Relaxed surfaces of SrPt2Zn4 (P42/mnm)

Miller indices refer to the conventional cell with roughly a = 7.7 Å, c = 4.2 Å. A slab's termination, or an adsorbate's site, needn't be the most stable one. Unless it was free, the lattice is the bulk crystal's, which may come from another functional.

A (100) slab (8 Pt, 4 Sr and 16 Zn atoms), relaxed in RPBE:
28
Lattice="7.9315 0 0 0 8.4387 0 0 0 23.3315" pbc="T T F"
Sr 3.776 6.329 7.856
Zn 7.062 4.221 8.655
Zn 7.062 8.437 8.655
Zn 0.701 2.11 8.953
Zn 0.626 6.329 8.952
Pt 2.078 4.258 9.437
Pt 2.078 8.4 9.437
Pt 6.112 2.11 9.835
Pt 6.05 6.329 9.857
Zn 4.578 0.047 10.279
Zn 4.578 4.172 10.279
Zn 2.751 2.11 10.882
Zn 2.715 6.329 11.009
Sr 0 0 11.666
Sr 0 4.219 11.666
Zn 5.216 2.11 12.323
Zn 5.18 6.329 12.45
Zn 3.353 4.267 13.052
Zn 3.353 8.391 13.052
Pt 1.882 2.11 13.475
Pt 1.82 6.329 13.497
Pt 5.853 0.039 13.895
Pt 5.853 4.181 13.895
Zn 7.305 2.11 14.38
Zn 7.23 6.329 14.378
Zn 0.87 0.002 14.676
Zn 0.87 4.217 14.676
Sr 4.156 2.11 15.476

A (100) slab with H added as an adsorbate (1 H, 8 Pt, 4 Sr and 16 Zn atoms), relaxed in RPBE with the first 15 atoms held:
29
Lattice="7.9315 0 0 0 8.4387 0 0 0 23.3315" pbc="T T F"
Sr 3.776 6.329 6.606
Zn 7.062 4.221 7.405
Zn 7.062 8.437 7.405
Zn 0.701 2.11 7.703
Zn 0.626 6.329 7.702
Pt 2.078 4.258 8.187
Pt 2.078 8.4 8.187
Pt 6.112 2.11 8.585
Pt 6.05 6.329 8.607
Zn 4.578 0.047 9.029
Zn 4.578 4.172 9.029
Zn 2.751 2.11 9.632
Zn 2.715 6.329 9.759
Sr 0 0 10.416
Sr 0 4.219 10.416
Zn 5.176 2.122 11.072
Zn 5.15 6.261 11.205
Zn 3.352 4.243 11.724
Zn 3.354 8.386 11.67
Pt 1.851 2.077 12.206
Pt 1.819 6.356 12.244
Pt 5.839 0.011 12.598
Pt 5.742 4.186 12.801
Zn 7.279 2.118 13.057
Zn 7.239 6.294 13.101
Zn 0.824 0.001 13.429
Zn 1.141 4.211 13.438
Sr 4.107 1.945 14.239
H 6.223 3.752 14.326

A (100) slab with H added as an adsorbate (1 H, 8 Pt, 4 Sr and 16 Zn atoms), relaxed in RPBE with the first 15 atoms held:
29
Lattice="7.9315 0 0 0 8.4387 0 0 0 23.3315" pbc="T T F"
Sr 3.776 6.329 6.606
Zn 7.062 4.221 7.405
Zn 7.062 8.437 7.405
Zn 0.701 2.11 7.703
Zn 0.626 6.329 7.702
Pt 2.078 4.258 8.187
Pt 2.078 8.4 8.187
Pt 6.112 2.11 8.585
Pt 6.05 6.329 8.607
Zn 4.578 0.047 9.029
Zn 4.578 4.172 9.029
Zn 2.751 2.11 9.632
Zn 2.715 6.329 9.759
Sr 0 0 10.416
Sr 0 4.219 10.416
Zn 5.145 2.046 11.074
Zn 5.133 6.401 11.186
Zn 3.252 4.249 11.553
Zn 3.384 8.391 11.839
Pt 1.823 2.037 12.143
Pt 1.791 6.361 12.222
Pt 5.7 4.196 12.513
Pt 5.893 0.048 12.71
Zn 7.266 2.243 13.104
Zn 7.224 6.203 13.112
Zn 0.688 8.437 13.4
Zn 1.26 4.225 13.627
Sr 3.971 2.366 14.255
H 2.046 3.886 15.06

A (100) slab (16 Pt, 8 Sr and 32 Zn atoms), relaxed in r2SCAN:
56
Lattice="7.7518 0 0 0 8.2431 0 0 0 30.9036" pbc="T T F"
Sr 0.215 0 7.803
Zn 4.692 2.068 8.685
Zn 4.692 6.176 8.685
Zn 3.289 0 8.928
Zn 3.219 4.122 8.936
Pt 1.888 2.026 9.417
Pt 1.888 6.217 9.417
Pt 5.743 0 9.763
Pt 5.714 4.122 9.786
Zn 7.168 2.081 10.257
Zn 7.168 6.162 10.257
Zn 1.117 4.122 10.733
Zn 1.212 0 10.889
Sr 3.916 2.09 11.654
Sr 3.916 6.153 11.654
Zn 6.605 0 12.234
Zn 6.647 4.122 12.236
Zn 0.699 2.055 12.71
Zn 0.699 6.188 12.71
Pt 2.165 0 13.311
Pt 2.141 4.122 13.26
Pt 6.053 2.066 13.731
Pt 6.053 6.177 13.731
Zn 4.584 0 14.284
Zn 4.574 4.122 14.306
Zn 2.705 2.075 14.759
Zn 2.705 6.169 14.759
Sr 7.748 0 15.453
Sr 0.004 4.122 15.451
Zn 5.047 2.047 16.145
Zn 5.047 6.196 16.145
Zn 3.178 0 16.597
Zn 3.168 4.122 16.62
Pt 1.699 2.055 17.173
Pt 1.699 6.188 17.173
Pt 5.611 0 17.644
Pt 5.587 4.122 17.593
Zn 7.053 2.066 18.194
Zn 7.053 6.177 18.194
Zn 1.105 0 18.667
Zn 1.147 4.122 18.669
Sr 3.836 2.032 19.25
Sr 3.836 6.211 19.25
Zn 6.54 4.122 20.015
Zn 6.635 0 20.17
Zn 0.584 2.041 20.647
Zn 0.584 6.203 20.647
Pt 2.038 0 21.117
Pt 2.009 4.122 21.141
Pt 5.864 2.096 21.487
Pt 5.864 6.147 21.487
Zn 4.533 0 21.968
Zn 4.462 4.122 21.975
Zn 3.06 2.054 22.218
Zn 3.06 6.189 22.218
Sr 7.537 4.122 23.101

A (100) slab (8 Pt, 4 Sr and 16 Zn atoms), relaxed in r2SCAN with the first 12 atoms held:
28
Lattice="4.1216 0 0 0 7.7518 0 0 0 30.2089" pbc="T T F"
Zn 0 3.181 12.037
Pt 2.061 1.726 12.607
Pt 0 5.601 13.031
Zn 2.061 7.057 13.602
Zn 0 1.155 14.062
Sr 2.061 3.876 14.757
Zn 0 6.596 15.452
Zn 2.061 0.695 15.913
Pt 0 2.15 16.483
Pt 2.061 6.026 16.907
Zn 0 4.571 17.478
Zn 2.061 2.72 17.938
Zn 0 6.905 8.036
Zn 2.061 0.578 8.286
Pt 0 1.914 8.752
Pt 2.061 5.844 9.111
Zn 0 4.395 9.408
Zn 2.061 2.725 10.082
Sr 0 7.709 10.954
Zn 2.061 4.975 11.551
Sr 0 7.751 18.563
Zn 2.061 5.065 19.341
Zn 0 3.224 19.847
Pt 2.061 1.764 20.412
Pt 0 5.66 20.871
Zn 2.061 7.074 21.328
Zn 0 0.792 21.574
Sr 2.061 3.954 22.393

A (211) slab (16 Pt, 8 Sr and 32 Zn atoms), relaxed in r2SCAN:
56
Lattice="8.7794 0 0 -3.8698 10.6332 0 0 0 25.1011" pbc="T T F"
Zn 2.045 10.55 7.916
Pt 4.341 1.889 8.139
Zn 3.346 8.062 8.07
Pt -0.121 1.661 8.241
Zn 2.046 2.957 8.288
Sr -1.494 10.234 8.318
Sr 4.94 4.916 8.409
Zn 1.506 5.974 8.571
Zn -0.339 4.146 8.729
Zn -1.037 6.765 8.871
Pt 1.001 8.409 8.905
Pt 5.517 7.945 9.313
Zn 4.18 10.158 9.438
Zn 6.513 1.952 9.479
Pt 2.435 4.469 10.401
Zn 3.838 2.307 10.52
Zn 1.337 10.405 10.518
Pt 6.801 4.124 10.747
Zn 0.16 5.569 11.04
Zn -0.396 8.334 11.088
Sr 0.543 2.13 11.2
Sr 2.969 7.468 11.214
Zn 6.371 6.582 11.317
Zn -3.011 9.295 11.52
Pt 2.965 0.171 11.672
Zn 4.546 4.523 11.937
Pt 3.503 10.497 11.933
Zn 5.971 2.07 12.151
Zn 1.913 4.734 12.95
Zn 3.338 2.281 13.164
Pt 0.511 6.94 13.168
Pt 4.919 6.633 13.429
Zn -1.754 8.142 13.581
Zn 1.513 0.221 13.784
Sr -1.438 4.674 13.901
Sr 1.046 9.969 13.887
Zn 4.411 9.103 14.013
Zn 7.724 1.234 14.061
Pt 1.083 2.68 14.354
Zn 4.046 4.496 14.581
Zn 2.677 7.032 14.583
Pt 5.45 2.334 14.7
Zn 1.371 4.852 15.622
Zn -0.165 7.279 15.663
Pt -1.502 9.492 15.788
Zn 0.142 0.039 16.23
Pt 3.014 9.027 16.196
Zn -0.556 2.658 16.372
Zn 6.379 0.829 16.53
Sr 2.945 1.888 16.692
Zn 5.838 3.847 16.813
Sr 5.508 7.203 16.784
Pt -0.774 5.143 16.86
Pt 3.543 4.915 16.962
Zn 0.669 9.374 17.031
Zn 1.969 6.887 17.185

A (111) slab (32 Pt, 16 Sr and 64 Zn atoms), relaxed in r2SCAN:
112
Lattice="8.7794 0 0 -3.8698 17.1271 0 0 0 28.5768" pbc="T T F"
Sr -3.781 17.084 7.841
Zn 5.512 0.845 8.212
Zn 7.36 3.102 8.201
Zn 3.541 9.211 8.243
Zn 5.378 11.563 8.243
Zn 2.955 1.641 8.703
Zn 3.915 13.905 8.703
Zn 6.165 5.548 8.785
Zn 0.87 9.997 8.766
Sr 2.461 5.071 8.931
Pt 2.98 11.527 9.022
Sr 0.522 13.585 9.027
Pt 5.006 3.174 9.055
Pt 0.717 2.556 9.397
Pt 2.58 15.939 9.376
Pt -0.15 7.059 9.508
Pt 4.457 7.27 9.523
Pt -1.262 11.145 9.491
Pt -1.922 15.612 9.614
Zn -0.583 4.664 10.142
Zn 2.09 8.084 10.112
Zn -2.603 13.235 10.091
Zn 0.254 16.771 10.097
Zn 1.605 0.652 10.933
Zn -0.414 9.166 10.922
Zn 4.636 15.44 10.899
Sr 6.882 1.547 11.024
Zn 6.566 6.946 10.976
Sr 4.965 10.036 10.989
Zn 3.527 2.511 11.132
Zn 1.523 11.044 11.14
Zn 3.249 13.117 11.126
Zn 5.181 4.677 11.155
Zn 0.895 3.226 11.887
Zn -1.046 11.852 11.92
Zn 1.955 15.551 11.859
Zn 3.831 6.963 11.956
Pt 4.321 0.459 12.544
Pt 2.991 4.593 12.506
Pt 2.361 9.02 12.524
Pt 5.404 12.829 12.529
Pt 1.078 13.202 12.477
Pt 7.355 4.255 12.557
Sr 0.555 6.558 12.628
Sr -1.369 15.139 12.674
Pt 8.765 0.008 12.834
Pt 6.822 8.597 12.9
Zn 2.113 1.434 13.501
Zn 5.922 6.199 13.515
Zn 0.169 9.997 13.486
Zn 3.964 14.755 13.485
Zn 6.451 0.028 14.031
Zn 8.224 2.253 14.037
Zn 4.497 8.611 14.031
Zn 6.303 10.86 14.032
Sr 4.916 3.092 14.297
Sr 2.968 11.658 14.28
Zn 1.582 3.89 14.545
Zn 3.388 6.139 14.546
Zn -0.34 12.497 14.54
Zn 1.433 14.721 14.546
Zn -1.065 4.753 15.09
Zn 1.962 8.55 15.062
Zn -3.009 13.316 15.076
Zn 0.051 17.121 15.092
Pt 1.062 6.153 15.677
Pt -0.881 14.741 15.742
Sr -1.45 8.191 15.949
Sr -3.396 16.737 15.903
Pt 2.48 1.92 16.048
Pt 0.53 10.495 16.02
Pt 3.563 14.29 16.032
Pt 6.807 1.547 16.1
Pt 5.524 5.73 16.053
Pt 4.893 10.156 16.071
Zn 4.053 7.787 16.621
Zn 0.151 2.898 16.657
Zn -1.79 11.523 16.69
Zn 2.059 16.326 16.718
Zn 6.362 3.706 17.437
Zn 2.703 10.073 17.421
Zn 4.358 12.238 17.444
Zn 4.636 1.632 17.451
Sr 2.919 4.713 17.588
Zn 1.318 7.803 17.601
Sr 1.002 13.202 17.553
Zn -2.501 14.098 17.644
Zn -0.482 5.584 17.655
Zn -0.621 16.437 17.678
Zn -0.312 10.086 18.435
Zn 1.708 1.514 18.486
Zn 5.794 6.665 18.465
Zn 3.76 15.105 18.48
Pt -2.843 16.265 18.963
Pt 0.367 3.605 19.086
Pt 3.427 7.48 19.054
Pt -0.745 7.69 19.069
Pt -1.612 12.193 19.18
Pt 1.435 15.938 19.201
Sr 7.363 1.164 19.55
Pt 2.878 11.575 19.521
Pt 4.904 3.222 19.555
Sr 5.423 9.679 19.646
Zn 7.014 4.753 19.811
Zn 1.719 9.202 19.792
Zn 3.97 0.844 19.873
Zn 4.93 13.108 19.874
Zn 2.506 3.187 20.334
Zn 4.344 5.539 20.334
Zn 0.524 11.648 20.376
Zn 2.372 13.905 20.365
Sr -0.984 14.793 20.736

A (221) slab (20 Pt, 10 Sr and 40 Zn atoms), relaxed in r2SCAN with the first 21 atoms held:
70
Lattice="10.9627 0 0 5.4814 9.8992 0 0 0 26.5608" pbc="T T F"
Zn 3.066 2.639 11.175
Zn 7.896 2.639 11.175
Zn 4.049 0.018 11.395
Zn 6.914 0.018 11.395
Pt 5.481 2.081 12.014
Sr 10.963 6.864 12.264
Pt 10.963 1.748 12.514
Zn 9.53 3.811 13.134
Zn 12.395 3.811 13.134
Zn 2.415 1.19 13.354
Zn 8.548 1.19 13.354
Sr 5.481 8.58 13.405
Pt 8.522 8.58 13.405
Pt 13.403 8.58 13.405
Zn 7.896 6.071 13.457
Zn 14.029 6.071 13.457
Zn 4.049 3.45 13.677
Zn 6.914 3.45 13.677
Pt 5.481 5.513 14.296
Sr 5.481 0.397 14.547
Pt 10.963 5.18 14.797
Sr 10.963 0.09 7.73
Pt 5.481 4.892 8.114
Sr 5.481 1.689 8.582
Zn 3.887 6.738 8.705
Zn 7.076 6.738 8.705
Zn 3.162 4.087 8.769
Zn 7.801 4.087 8.769
Zn 8.513 9.044 8.88
Zn 13.412 9.044 8.88
Pt 2.437 1.619 8.967
Pt 8.526 1.619 8.967
Zn 9.617 6.577 9.23
Zn 12.308 6.577 9.23
Pt 10.963 8.666 9.665
Sr 10.963 3.414 9.874
Pt 5.481 8.173 10.133
Zn 1.4 0.316 10.904
Zn 9.563 0.316 10.904
Sr 5.481 5.094 11.113
Pt 8.564 5.143 11.081
Pt 13.361 5.143 11.081
Zn 7.822 7.627 11.15
Zn 14.103 7.627 11.15
Zn 8.576 4.554 15.512
Zn 13.35 4.554 15.512
Zn 9.545 7.239 15.455
Zn 12.381 7.239 15.455
Zn 7.771 9.552 15.644
Zn 14.155 9.552 15.644
Pt 3.114 2.101 15.722
Pt 7.849 2.101 15.722
Sr 10.963 2.13 15.681
Zn 4.107 6.978 15.891
Zn 6.855 6.978 15.891
Pt 5.481 8.973 16.732
Sr 5.481 3.997 17.043
Pt 10.963 8.481 17.2
Zn 4.141 0.681 17.579
Zn 6.821 0.681 17.579
Pt 8.06 5.625 17.668
Pt 13.866 5.625 17.668
Zn 8.423 8.142 17.849
Zn 13.502 8.142 17.849
Zn 2.294 3.156 17.981
Zn 8.668 3.156 17.981
Zn 1.589 0.526 18.116
Zn 9.373 0.526 18.116
Sr 10.963 5.571 18.287
Pt 10.963 2.367 18.682

A (221) slab (40 Pt, 20 Sr and 80 Zn atoms), relaxed in r2SCAN:
140
Lattice="11.3155 0 0 0.6945 19.1812 0 0 0 26.8109" pbc="T T F"
Sr 0.072 0.04 7.771
Pt 1.621 7.124 8.11
Pt 7.648 16.809 8.131
Sr 4.817 15.253 8.45
Sr 10.168 5.579 8.554
Zn 3.994 6.657 8.724
Zn 2.498 9.392 8.673
Zn 10.018 16.242 8.742
Zn 2.053 4.718 8.768
Zn 11.158 8.78 8.79
Zn 8.001 14.399 8.79
Zn 1.424 16.077 8.808
Zn 5.763 18.378 8.762
Zn 8.419 19.099 8.788
Zn 9.109 2.271 8.9
Zn 3.843 11.662 8.931
Pt 0.25 2.921 9.036
Zn 6.655 6.66 8.991
Pt 3.277 17.801 9.047
Zn 11.163 13.919 9.149
Zn 6.432 2.114 9.183
Zn 5.138 4.408 9.191
Pt 8.733 8.12 9.173
Zn 1.119 11.559 9.166
Pt 6.153 12.69 9.196
Pt 2.33 13.739 9.546
Pt 7.608 4.281 9.658
Sr 8.849 11.18 9.709
Sr 3.005 1.656 9.836
Pt 4.544 8.756 10.072
Pt 10.474 18.361 10.149
Zn 10.92 1.371 10.941
Zn 6.951 8.553 10.921
Zn 5.585 10.937 10.949
Pt 5.711 0.448 10.98
Pt 3.375 4.59 11.035
Pt 11.671 10.005 11.033
Pt 9.405 14.188 10.972
Zn 1.623 18.093 10.961
Sr 1.804 7.241 11.131
Zn 2.894 10.449 11.135
Zn 11.167 16.054 11.125
Sr 7.791 16.87 11.147
Zn 8.224 0.991 11.196
Zn 5.135 6.485 11.197
Zn 0.865 3.935 11.276
Zn 9.892 8.164 11.348
Zn 4.13 13.176 11.291
Zn 6.899 13.673 11.33
Zn 2.694 15.642 11.26
Zn 4.523 17.837 11.25
Zn 9.356 3.539 11.401
Zn 8.001 6.088 11.431
Pt 5.141 15.448 12.013
Pt 10.494 5.742 12.051
Sr 0.761 12.933 12.18
Sr 6.046 3.369 12.255
Pt 1.567 0.869 12.505
Pt 7.579 10.46 12.488
Zn 4.083 0.64 13.024
Zn 8.713 12.709 13.011
Zn 2.724 3.093 13.058
Zn 10.068 10.253 13.054
Pt 3.407 11.627 13.335
Pt 1.056 15.869 13.336
Zn 6.752 0.246 13.417
Zn 11.19 2.697 13.421
Zn 3.773 5.621 13.42
Zn 8.209 8.08 13.412
Sr 4.851 8.952 13.405
Zn 1.493 9.823 13.399
Zn 5.929 12.282 13.39
Zn 9.827 15.206 13.39
Zn 2.95 17.657 13.394
Sr 10.856 18.542 13.405
Pt 8.646 2.034 13.474
Pt 6.295 6.276 13.476
Zn 0.989 5.195 13.8
Zn 10.949 7.65 13.757
Zn 6.978 14.81 13.753
Zn 5.619 17.263 13.787
Pt 2.123 7.443 14.323
Pt 8.135 17.034 14.306
Sr 8.941 4.97 14.631
Sr 3.656 14.535 14.556
Pt 4.561 2.455 14.797
Pt 10.523 12.161 14.76
Zn 1.701 11.815 15.38
Zn 11.662 14.364 15.41
Zn 2.803 4.23 15.481
Zn 5.572 4.727 15.52
Zn 11.126 9.739 15.463
Zn 8.837 13.969 15.535
Zn 5.179 0.066 15.56
Zn 7.008 2.262 15.551
Zn 4.567 11.418 15.614
Zn 1.478 16.913 15.615
Sr 1.911 1.033 15.664
Zn 9.851 1.849 15.686
Zn 6.808 7.454 15.676
Sr 7.898 10.662 15.68
Pt 0.297 3.716 15.839
Pt 9.346 7.898 15.778
Pt 6.327 13.313 15.776
Pt 3.991 17.456 15.83
Zn 8.773 18.991 15.85
Zn 4.117 6.966 15.862
Zn 2.751 9.351 15.89
Zn 10.097 16.532 15.87
Pt 5.158 9.148 16.739
Pt 11.238 18.723 16.662
Sr 6.697 16.248 16.975
Sr 0.853 6.723 17.102
Pt 2.094 13.622 17.153
Pt 7.372 4.165 17.265
Pt 3.549 5.213 17.615
Zn 8.583 6.344 17.645
Pt 0.969 9.783 17.638
Zn 4.564 13.495 17.62
Zn 3.27 15.789 17.628
Zn 9.854 3.984 17.662
Pt 6.425 0.102 17.763
Zn 3.047 11.243 17.82
Pt 9.452 14.982 17.775
Zn 5.859 6.241 17.88
Zn 0.593 15.632 17.911
Zn 8.278 1.826 18.003
Zn 1.701 3.504 18.021
Zn 9.86 9.123 18.021
Zn 7.649 13.185 18.043
Zn 1.977 17.985 18.023
Zn 4.633 18.707 18.049
Zn 10.999 1.661 18.068
Zn 7.204 8.511 18.138
Zn 5.708 11.247 18.087
Sr 10.85 12.324 18.257
Sr 4.885 2.65 18.361
Pt 2.054 1.094 18.68
Pt 8.081 10.779 18.701
Sr 9.63 17.863 19.04
